Relaxed structures from a DFT study of HCHO adsorbed on W(110)

They can include metastable forms and reference structures, such as a clean host or a free molecule. Learned potentials proposed many of the starting structures, and made any amorphous part.

A slab (CH2OW64), relaxed in rev-vdW-DF2 with the first 32 atoms held:
68
Lattice="10.9878 0 0 -3.6626 10.3594 0 0 0 22.5" pbc="T T F"
W 0 0 6
W 2.747 0 6
W 5.494 0 6
W 8.241 0 6
W -0.916 2.59 6
W 1.831 2.59 6
W 4.578 2.59 6
W 7.325 2.59 6
W -1.831 5.18 6
W 0.916 5.18 6
W 3.663 5.18 6
W 6.41 5.18 6
W -2.747 7.769 6
W 0 7.769 6
W 2.747 7.769 6
W 5.494 7.769 6
W 0.916 1.295 8.243
W 3.663 1.295 8.243
W 6.41 1.295 8.243
W 9.156 1.295 8.243
W 0 3.885 8.243
W 2.747 3.885 8.243
W 5.494 3.885 8.243
W 8.241 3.885 8.243
W -0.916 6.475 8.243
W 1.831 6.475 8.243
W 4.578 6.475 8.243
W 7.325 6.475 8.243
W -1.831 9.064 8.243
W 0.916 9.064 8.243
W 3.663 9.064 8.243
W 6.41 9.064 8.243
W 2.741 0.005 10.479
W 8.228 0.004 10.503
W 10.984 0.004 10.483
W -0.903 2.593 10.475
W 1.837 2.589 10.487
W 4.59 2.58 10.497
W 7.328 2.595 10.494
W 0.914 5.179 10.495
W 3.663 5.176 10.488
W 6.402 5.183 10.482
W 9.153 5.181 10.494
W -0.003 7.771 10.495
W 2.751 7.759 10.485
W 5.483 7.773 10.488
W 8.238 7.77 10.486
W 1.832 10.352 10.502
W 0.005 3.882 12.65
W 8.236 3.931 12.636
W 0.863 9.044 12.622
W 0.909 1.288 12.654
W 3.64 1.285 12.655
W 9.163 1.287 12.671
W 2.749 3.885 12.655
W 5.499 3.889 12.654
W -0.915 6.466 12.662
W 1.834 6.472 12.654
W 4.572 6.49 12.658
W 7.318 6.482 12.656
W 3.701 9.048 12.716
W -1.848 9.064 12.654
W 6.411 9.063 12.651
W 6.392 1.301 12.756
O 3.22 10.334 14.392
C 7.754 1.079 14.531
H 8.835 0.751 14.709
H 7.444 1.741 15.35

A slab (CH2OW64), relaxed in rev-vdW-DF2 with the first 32 atoms held:
68
Lattice="10.9878 0 0 -3.6626 10.3594 0 0 0 22.5" pbc="T T F"
W 0 0 6
W 2.747 0 6
W 5.494 0 6
W 8.241 0 6
W -0.916 2.59 6
W 1.831 2.59 6
W 4.578 2.59 6
W 7.325 2.59 6
W -1.831 5.18 6
W 0.916 5.18 6
W 3.663 5.18 6
W 6.41 5.18 6
W -2.747 7.769 6
W 0 7.769 6
W 2.747 7.769 6
W 5.494 7.769 6
W 0.916 1.295 8.243
W 3.663 1.295 8.243
W 6.41 1.295 8.243
W 9.156 1.295 8.243
W 0 3.885 8.243
W 2.747 3.885 8.243
W 5.494 3.885 8.243
W 8.241 3.885 8.243
W -0.916 6.475 8.243
W 1.831 6.475 8.243
W 4.578 6.475 8.243
W 7.325 6.475 8.243
W -1.831 9.064 8.243
W 0.916 9.064 8.243
W 3.663 9.064 8.243
W 6.41 9.064 8.243
W 0.001 0 10.482
W 2.745 0.009 10.485
W 5.493 0 10.492
W 1.816 2.604 10.494
W 4.568 2.592 10.489
W 7.304 2.576 10.466
W 10.062 2.598 10.504
W 0.91 5.183 10.505
W 3.662 5.179 10.492
W 6.413 5.171 10.498
W 9.154 5.175 10.504
W -2.742 7.762 10.494
W 0.021 7.789 10.46
W 2.756 7.768 10.491
W 5.507 7.757 10.495
W 4.58 10.351 10.489
W 9.144 1.245 12.634
W 6.403 1.294 12.647
W -0.874 6.567 12.648
W -1.833 9.099 12.643
W 0.93 9.075 12.647
W 0.88 1.311 12.657
W 3.653 1.304 12.654
W 8.192 3.825 12.69
W -0.014 3.87 12.735
W 2.717 3.895 12.66
W 5.49 3.883 12.657
W 1.845 6.482 12.656
W 4.605 6.468 12.659
W 7.369 6.456 12.72
W 6.44 9.034 12.658
W 3.665 9.058 12.66
O 9.432 4.284 14.292
C 8.969 5.664 14.372
H -1.11 6.289 14.713
H 8.258 5.78 15.207

A slab (CH2OW64), relaxed in rev-vdW-DF2 with the first 32 atoms held:
68
Lattice="10.9878 0 0 -3.6626 10.3594 0 0 0 22.5" pbc="T T F"
W 0 0 6
W 2.747 0 6
W 5.494 0 6
W 8.241 0 6
W -0.916 2.59 6
W 1.831 2.59 6
W 4.578 2.59 6
W 7.325 2.59 6
W -1.831 5.18 6
W 0.916 5.18 6
W 3.663 5.18 6
W 6.41 5.18 6
W -2.747 7.769 6
W 0 7.769 6
W 2.747 7.769 6
W 5.494 7.769 6
W 0.916 1.295 8.243
W 3.663 1.295 8.243
W 6.41 1.295 8.243
W 9.156 1.295 8.243
W 0 3.885 8.243
W 2.747 3.885 8.243
W 5.494 3.885 8.243
W 8.241 3.885 8.243
W -0.916 6.475 8.243
W 1.831 6.475 8.243
W 4.578 6.475 8.243
W 7.325 6.475 8.243
W -1.831 9.064 8.243
W 0.916 9.064 8.243
W 3.663 9.064 8.243
W 6.41 9.064 8.243
W 0.01 0 10.483
W 2.751 -0.001 10.492
W -0.914 2.59 10.491
W 1.829 2.587 10.493
W 4.58 2.588 10.488
W 7.325 2.589 10.482
W 0.914 5.181 10.49
W 3.657 5.169 10.469
W 6.391 5.188 10.499
W 9.155 5.18 10.484
W -2.745 7.772 10.495
W 0.003 7.771 10.486
W 2.764 7.753 10.5
W 5.491 7.766 10.504
W 1.832 10.356 10.482
W 4.583 10.358 10.49
W 6.425 1.287 12.65
W 9.158 1.317 12.646
W 2.753 3.885 12.644
W 5.489 3.881 12.643
W 7.38 6.447 12.642
W 1.827 6.473 12.64
W 0.918 1.287 12.655
W 3.67 1.291 12.655
W 0.005 3.883 12.657
W 8.237 3.876 12.656
W -0.911 6.473 12.657
W -1.831 9.059 12.66
W 0.926 9.064 12.652
W 3.668 9.102 12.66
W 6.427 9.062 12.685
W 4.583 6.455 12.848
C 4.936 8.301 14.419
O 4.855 6.912 14.72
H 5.923 8.711 14.809
H 4.139 8.859 14.975

A slab (CH2OW64), relaxed in rev-vdW-DF2 with the first 32 atoms held:
68
Lattice="10.9878 0 0 -3.6626 10.3594 0 0 0 22.5" pbc="T T F"
W 0 0 6
W 2.747 0 6
W 5.494 0 6
W 8.241 0 6
W -0.916 2.59 6
W 1.831 2.59 6
W 4.578 2.59 6
W 7.325 2.59 6
W -1.831 5.18 6
W 0.916 5.18 6
W 3.663 5.18 6
W 6.41 5.18 6
W -2.747 7.769 6
W 0 7.769 6
W 2.747 7.769 6
W 5.494 7.769 6
W 0.916 1.295 8.243
W 3.663 1.295 8.243
W 6.41 1.295 8.243
W 9.156 1.295 8.243
W 0 3.885 8.243
W 2.747 3.885 8.243
W 5.494 3.885 8.243
W 8.241 3.885 8.243
W -0.916 6.475 8.243
W 1.831 6.475 8.243
W 4.578 6.475 8.243
W 7.325 6.475 8.243
W -1.831 9.064 8.243
W 0.916 9.064 8.243
W 3.663 9.064 8.243
W 6.41 9.064 8.243
W 5.489 0.007 10.494
W 8.228 0.013 10.495
W 10.979 0.001 10.491
W -0.915 2.591 10.492
W 1.837 2.587 10.505
W 4.58 2.594 10.504
W 7.322 2.599 10.498
W -1.821 5.177 10.489
W 0.931 5.165 10.494
W 3.673 5.171 10.504
W 6.431 5.194 10.466
W -2.746 7.769 10.492
W 0.002 7.76 10.485
W 2.746 7.77 10.482
W 5.492 7.778 10.489
W -0.937 10.34 10.46
W 3.622 1.202 12.649
W 4.59 6.525 12.634
W 7.332 6.475 12.647
W 0.917 9.03 12.643
W -1.845 9.054 12.647
W 0.902 1.288 12.656
W 6.366 1.313 12.72
W 9.13 1.302 12.658
W 0.03 3.874 12.66
W 2.761 3.9 12.735
W 5.542 3.945 12.69
W 8.245 3.886 12.656
W -0.906 6.465 12.654
W 1.867 6.459 12.657
W 3.633 9.094 12.658
W 6.407 9.071 12.66
O 4.303 3.485 14.291
C 4.766 2.105 14.372
H 3.858 1.48 14.714
H 5.478 1.989 15.206

A slab (CH2OW64), relaxed in rev-vdW-DF2 with the first 32 atoms held:
68
Lattice="10.9878 0 0 -3.6626 10.3594 0 0 0 22.5" pbc="T T F"
W 0 0 6
W 2.747 0 6
W 5.494 0 6
W 8.241 0 6
W -0.916 2.59 6
W 1.831 2.59 6
W 4.578 2.59 6
W 7.325 2.59 6
W -1.831 5.18 6
W 0.916 5.18 6
W 3.663 5.18 6
W 6.41 5.18 6
W -2.747 7.769 6
W 0 7.769 6
W 2.747 7.769 6
W 5.494 7.769 6
W 0.916 1.295 8.243
W 3.663 1.295 8.243
W 6.41 1.295 8.243
W 9.156 1.295 8.243
W 0 3.885 8.243
W 2.747 3.885 8.243
W 5.494 3.885 8.243
W 8.241 3.885 8.243
W -0.916 6.475 8.243
W 1.831 6.475 8.243
W 4.578 6.475 8.243
W 7.325 6.475 8.243
W -1.831 9.064 8.243
W 0.916 9.064 8.243
W 3.663 9.064 8.243
W 6.41 9.064 8.243
W -0.001 0.001 10.49
W 5.489 0.01 10.482
W 8.241 0 10.493
W -0.915 2.59 10.493
W 1.836 2.588 10.486
W 4.575 2.594 10.486
W 7.324 2.591 10.494
W 0.907 5.178 10.477
W 3.646 5.191 10.498
W 6.405 5.181 10.486
W 9.145 5.181 10.481
W -2.744 7.767 10.487
W 0.019 7.756 10.502
W 2.746 7.778 10.477
W 5.497 7.766 10.486
W -0.912 10.357 10.488
W -0.001 3.874 12.632
W 2.753 3.859 12.647
W 4.604 6.477 12.647
W -1.876 9.096 12.648
W 3.673 9.069 12.632
W 0.908 1.299 12.662
W 3.654 1.278 12.661
W 6.395 1.287 12.651
W 9.149 1.3 12.66
W 5.494 3.884 12.651
W 8.244 3.901 12.651
W -0.937 6.497 12.677
W 7.338 6.488 12.661
W 0.888 9.077 12.678
W 6.403 9.071 12.662
W 1.867 6.45 12.809
C 0.602 7.344 14.434
O 1.706 6.561 14.773
H -0.37 6.919 14.832
H 0.676 8.399 14.837
